Relaxed structures: Cd0.5625Mg0.4375S/ZnSe0.75Te0.25 on Zn0.6875Cd0.3125Se(110)

Each layer is strained to the substrate's lattice, and an alloy is one quasirandom cell.

Bulk Cd0.5625Mg0.4375S, strained in its (110) plane (9 Cd, 7 Mg and 16 S atoms), relaxed in r2SCAN+rVV10:
32
Lattice="8.1939 0 0 0 11.588 0 0 0 8.1149" pbc="T T T"
S 6.144 10.103 0.948
Cd 4.115 0.041 1.001
Cd 8.178 0.034 0.997
S 6.067 4.279 0.996
S 2.119 4.357 0.958
Cd 8.167 5.726 0.995
Mg 4.12 5.781 0.992
S 2.053 10.157 1.018
S 8.154 1.533 3.046
Mg 6.137 2.91 3.031
S 4.099 7.123 3.045
S 8.184 7.218 3.048
S 4.176 1.442 3.112
Cd 2.099 2.916 3.059
Cd 2.072 8.659 3.06
Cd 6.114 8.683 3.05
Mg 4.098 0.009 5.097
Cd 8.174 0.024 5.092
S 6.073 4.293 5.06
S 2.117 4.368 5.149
Cd 8.17 5.728 5.096
Mg 4.12 5.781 5.094
S 2.096 10.2 5.079
S 6.08 10.156 5.127
S 4.074 1.505 7.038
S 8.176 1.592 7.1
Mg 2.054 2.905 7.106
Mg 6.095 2.897 7.075
S 4.183 7.196 7.099
S 8.139 7.285 7.099
Cd 2.087 8.646 7.095
Mg 6.141 8.685 7.075

Bulk ZnSe0.75Te0.25, strained in its (110) plane (12 Se, 4 Te and 16 Zn atoms), relaxed in r2SCAN+rVV10:
32
Lattice="8.1939 0 0 0 11.588 0 0 0 8.1084" pbc="T T T"
Zn 0.012 11.585 1.03
Se 2.034 4.322 1.059
Se 6.16 4.321 1.069
Zn 0.003 5.729 1.114
Zn 4.093 5.713 1.104
Se 2.028 10.168 1.069
Se 6.162 10.171 1.065
Zn 4.081 11.502 1.118
Se 0.019 1.423 3.026
Se 4.075 1.43 3.026
Zn 6.149 2.757 2.96
Zn 2.039 2.851 3.036
Se 0.016 7.278 3.015
Se 4.085 7.275 3.02
Zn 2.038 8.683 3.033
Zn 6.162 8.665 3.04
Se 2.03 4.321 5.021
Te 6.159 4.319 5.031
Zn 0.088 5.817 4.957
Zn 4.005 5.79 4.971
Se 2.031 10.177 5.013
Se 6.166 10.173 5.013
Zn 4.1 11.528 4.964
Zn 0 0.023 5.054
Se 0.023 1.423 7.112
Te 4.079 1.424 7.11
Zn 1.963 2.967 7.097
Te 0.013 7.275 7.11
Te 4.082 7.273 7.109
Zn 2.049 8.88 7.1
Zn 6.144 8.854 7.091
Zn 6.238 2.878 7.196

A superlattice of the two layers (18 Cd, 14 Mg, 32 S, 24 Se, 8 Te and 32 Zn atoms), relaxed in r2SCAN:
128
Lattice="8.1939 0 0 0 11.588 0 0 0 32.4467" pbc="T T T"
Cd 0 0.016 1.006
S 2.079 4.24 0.962
S 2.029 10.087 1.012
S 6.17 10.066 0.982
S 6.108 4.183 1.098
Mg 4.106 5.599 1.14
Cd 8.174 5.679 1.083
Cd 4.105 11.516 1.158
Cd 2.076 8.561 3.047
S 8.141 1.431 3.107
Cd 2.078 2.806 3.081
Mg 6.137 2.806 3.127
S 4.1 7.013 3.129
Cd 6.116 8.583 3.057
S 4.171 1.367 3.231
S 8.188 7.132 3.151
S 6.074 4.195 5.141
S 2.113 10.096 5.091
Cd 8.173 11.487 5.144
S 2.116 4.256 5.186
Cd 8.173 5.626 5.188
Mg 4.114 5.669 5.173
S 6.073 10.035 5.17
Mg 4.11 11.501 5.181
S 4.095 1.405 7.116
Mg 2.069 2.791 7.142
Mg 6.118 2.795 7.149
Cd 2.086 8.552 7.117
Mg 6.122 8.57 7.133
S 8.189 1.48 7.15
S 4.172 7.081 7.171
S 8.134 7.192 7.179
S 2.115 4.24 9.113
S 6.142 9.988 9.118
S 6.07 4.177 9.173
Cd 8.171 5.628 9.187
Mg 4.112 5.66 9.172
S 2.052 10.051 9.169
Cd 4.117 11.52 9.187
Cd 8.175 11.516 9.173
S 8.136 1.422 11.23
Cd 2.084 2.803 11.214
Mg 6.125 2.807 11.197
S 4.095 6.998 11.221
Cd 2.077 8.552 11.212
Cd 6.11 8.564 11.22
S 4.172 1.342 11.294
S 8.189 7.105 11.25
S 6.073 4.178 13.216
S 2.105 10.11 13.219
S 2.11 4.236 13.321
Mg 4.11 5.647 13.265
Cd 8.169 5.618 13.308
S 6.078 10.042 13.296
Mg 4.11 11.502 13.276
Cd 8.17 11.502 13.286
S 4.097 1.383 15.249
Mg 6.124 2.784 15.218
S 4.164 7.115 15.238
S 8.188 1.447 15.335
Mg 2.065 2.781 15.277
S 8.133 7.181 15.315
Cd 2.07 8.573 15.251
Mg 6.13 8.59 15.259
Zn 4.105 0.051 17.177
Zn 8.185 0.056 17.227
Se 6.143 4.421 17.209
Zn 4.108 5.846 17.212
Zn 8.183 5.835 17.226
Se 2.051 4.451 17.257
Se 6.145 10.23 17.252
Se 2.049 10.272 17.279
Se 4.079 1.529 19.139
Zn 6.151 2.875 19.119
Se 0.022 1.528 19.201
Zn 2.047 2.971 19.218
Se 0.014 7.384 19.153
Se 4.084 7.377 19.164
Zn 2.043 8.797 19.238
Zn 6.153 8.779 19.249
Zn 4.102 0.053 21.101
Zn 0.09 5.925 21.105
Zn 4.009 5.889 21.119
Zn 0.002 0.136 21.23
Se 2.03 4.426 21.206
Te 6.164 4.423 21.199
Se 2.033 10.287 21.21
Se 6.166 10.287 21.205
Se 0.019 1.534 23.287
Te 4.081 1.531 23.256
Zn 1.964 3.066 23.277
Te 0.013 7.377 23.267
Te 4.083 7.369 23.269
Zn 2.052 8.976 23.29
Zn 6.141 8.953 23.272
Zn 6.234 2.99 23.376
Zn 0.014 0.097 25.301
Se 2.035 4.426 25.345
Se 6.161 10.276 25.347
Zn 4.085 0.027 25.374
Se 6.155 4.426 25.364
Zn 0.001 5.831 25.379
Zn 4.091 5.824 25.383
Se 2.033 10.273 25.36
Se 0.014 1.529 27.292
Se 4.075 1.53 27.296
Zn 2.039 2.946 27.32
Zn 6.144 2.87 27.27
Se 0.01 7.379 27.284
Se 4.084 7.382 27.304
Zn 2.033 8.783 27.325
Zn 6.159 8.774 27.323
Zn 4.097 0.029 29.227
Zn 0.089 5.912 29.223
Zn 0.002 0.115 29.302
Se 2.038 4.43 29.301
Zn 4.007 5.909 29.263
Se 2.032 10.267 29.319
Se 6.163 10.272 29.304
Te 6.155 4.427 29.354
Se 0.021 1.572 31.314
Te 4.08 1.53 31.354
Zn 1.975 3.071 31.38
Te 4.084 7.344 31.433
Te 0.014 7.398 31.352
Zn 6.123 8.942 31.382
Zn 2.071 8.967 31.424
Zn 6.226 2.987 31.541
